Relaxed structures from a DFT study of N on O's site next to a vacancy of In in InGaZnO4 (P2/m)

They can include metastable forms and reference structures, such as a clean host or a free molecule. Learned potentials proposed many of the starting structures, and made any amorphous part.

A periodic cell (Ga24In23NO95Zn24, net moment 2 μB), relaxed in r2SCAN:
167
Lattice="-9.5138 3.2959 -8.5977 -2.0024 -9.8877 8.5977 -7.7605 6.5918 8.5977" pbc="T T T"
O -11.472 4.966 -5.427
O -8.622 3.281 -5.313
In -10.622 0.047 -4.514
In -7.635 1.62 -4.344
In -10.523 3.308 -4.3
O -6.605 0.013 -3.356
O -12.436 3.313 -3.307
O -9.601 1.589 -3.24
O -7.902 -1.673 -1.59
Zn -6.742 -0.051 -1.374
Zn -12.464 -0.013 -1.37
Ga -9.578 1.582 -1.302
Ga -3.807 1.643 -1.277
Zn -12.456 3.285 -1.321
Zn -6.704 3.26 -1.338
Zn -12.468 6.604 -1.305
Ga -15.334 8.233 -1.292
O -10.474 -0.109 -1.189
Ga -9.568 4.909 -1.24
O -4.752 0.009 -1.079
O -10.471 3.24 -1.077
O -7.735 1.606 -0.969
O -10.458 -3.329 -0.92
Ga -9.579 -1.7 -0.928
O -13.452 1.627 -0.919
O -13.465 4.937 -0.933
O -3.812 -1.619 0.898
O -6.841 -0.083 0.927
O -9.577 1.572 0.866
O -3.805 1.639 0.899
O -15.307 4.926 0.907
O -9.552 4.907 0.889
O -9.54 -4.967 0.977
O -12.545 -3.299 1.026
O -6.851 -3.193 0.96
O -9.464 -1.63 0.981
O -12.519 -0.02 1.006
O -1.041 0.03 1.01
O -6.804 3.247 1.003
O -12.533 3.286 1.007
O -12.546 6.593 0.999
O -15.31 8.188 1.036
Ga -7.686 -4.931 1.228
Zn -4.836 -3.265 1.25
Ga -13.464 -1.641 1.246
Ga -1.957 -1.617 1.162
Ga -13.46 1.641 1.219
Ga -7.726 1.609 1.202
Ga -13.451 4.936 1.206
Zn -10.573 -6.631 1.288
Zn -4.839 0.007 1.287
Zn -10.562 3.258 1.273
Zn -16.326 6.552 1.328
Zn -10.567 -3.357 1.375
Zn -10.6 0.008 1.414
Ga -7.668 -1.637 1.52
O -1.996 -1.554 3.11
O -13.431 1.619 3.138
O -7.709 1.602 3.147
O -13.395 4.944 3.14
O -7.69 4.94 3.139
O -7.672 -4.902 3.177
O -4.951 -3.222 3.239
O -13.46 -1.651 3.166
O -10.594 6.564 3.239
O -13.435 8.237 3.17
O -10.601 -3.274 3.322
O -7.719 -1.628 3.344
O -10.598 -0.034 3.347
O -4.916 0.037 3.27
O -10.562 3.268 3.255
O -4.849 3.307 3.254
O -16.227 3.356 3.342
O -16.415 6.469 3.375
In -3.9 -4.863 4.145
In -12.467 3.269 4.239
In -6.736 -6.601 4.273
In -9.629 -4.961 4.29
In -12.53 -3.29 4.318
In -15.413 -1.622 4.283
In -3.914 -1.604 4.254
In -12.533 0.01 4.318
In -9.621 1.645 4.325
In -15.452 1.681 4.314
In -3.89 1.674 4.289
In -6.755 3.316 4.252
In -15.267 4.883 4.314
In -9.598 4.945 4.27
In -12.462 6.593 4.265
In -6.756 -3.304 4.419
In -6.754 0.039 4.43
In -9.663 -1.652 4.452
O -2.917 -3.262 5.249
O -8.649 -6.616 5.277
O -14.438 -3.274 5.309
O -14.42 -0.001 5.293
O -14.292 3.232 5.306
O -8.637 3.3 5.301
O -5.732 -8.229 5.384
N -2.632 -6.449 5.353
O -11.569 -4.954 5.412
O -5.754 -4.969 5.406
O -8.675 -3.336 5.358
O -11.604 -1.657 5.447
O -8.673 0.027 5.377
O -11.544 1.65 5.427
O -5.796 1.698 5.43
O -11.531 4.937 5.391
O -5.778 -1.638 5.453
O -17.166 1.413 5.554
Zn -8.703 -3.319 7.349
Zn -14.475 0.009 7.258
Zn -14.489 3.313 7.258
Zn -8.686 3.319 7.285
Ga -11.58 4.957 7.321
Zn -8.691 6.603 7.275
Zn -2.925 -6.601 7.437
Ga -5.793 -4.956 7.36
Ga -11.589 -1.655 7.393
Ga -5.8 -1.635 7.408
Zn -8.701 0.017 7.375
Ga -17.289 1.592 7.38
Ga -11.602 1.663 7.364
Ga -5.807 1.655 7.391
O -6.724 -6.6 7.535
O -6.696 -3.307 7.519
O -12.507 0.001 7.532
O -6.713 0.012 7.503
O -3.965 -8.226 7.648
O -12.489 -3.329 7.551
O -9.732 -1.652 7.637
O -12.507 3.331 7.568
O -6.714 3.305 7.571
O -9.724 -4.994 7.65
O -3.944 -4.952 7.658
O -15.507 -1.627 7.689
O -18.251 -0.045 7.668
O -9.742 1.692 7.684
O -9.734 4.963 7.657
O -15.436 1.657 7.766
O -5.789 -4.952 9.49
O -8.779 -3.323 9.534
O -11.579 -1.651 9.462
O -5.806 -1.628 9.489
O -11.624 1.655 9.456
O -8.804 0.011 9.582
O -8.763 3.346 9.597
O -14.547 -0.003 9.676
Ga -3.969 -8.244 9.84
Ga -9.702 -4.965 9.81
Ga -15.466 -1.652 9.824
Ga -9.713 -1.656 9.829
Ga -9.739 1.68 9.767
Zn -6.826 -6.597 9.876
Zn -12.57 -3.32 9.862
Zn -6.813 -3.292 9.887
Zn -12.582 -0.009 9.871
Zn -6.852 0.012 10.042
O -9.904 1.895 11.606
O -9.809 -1.818 11.673
O -6.846 -3.292 11.841
O -12.563 -0.003 11.883
In -11.573 -1.676 12.788
In -8.738 -3.191 12.884
O -9.226 0.436 13.7
O -10.656 -3.285 13.908
O -7.825 -4.948 13.991
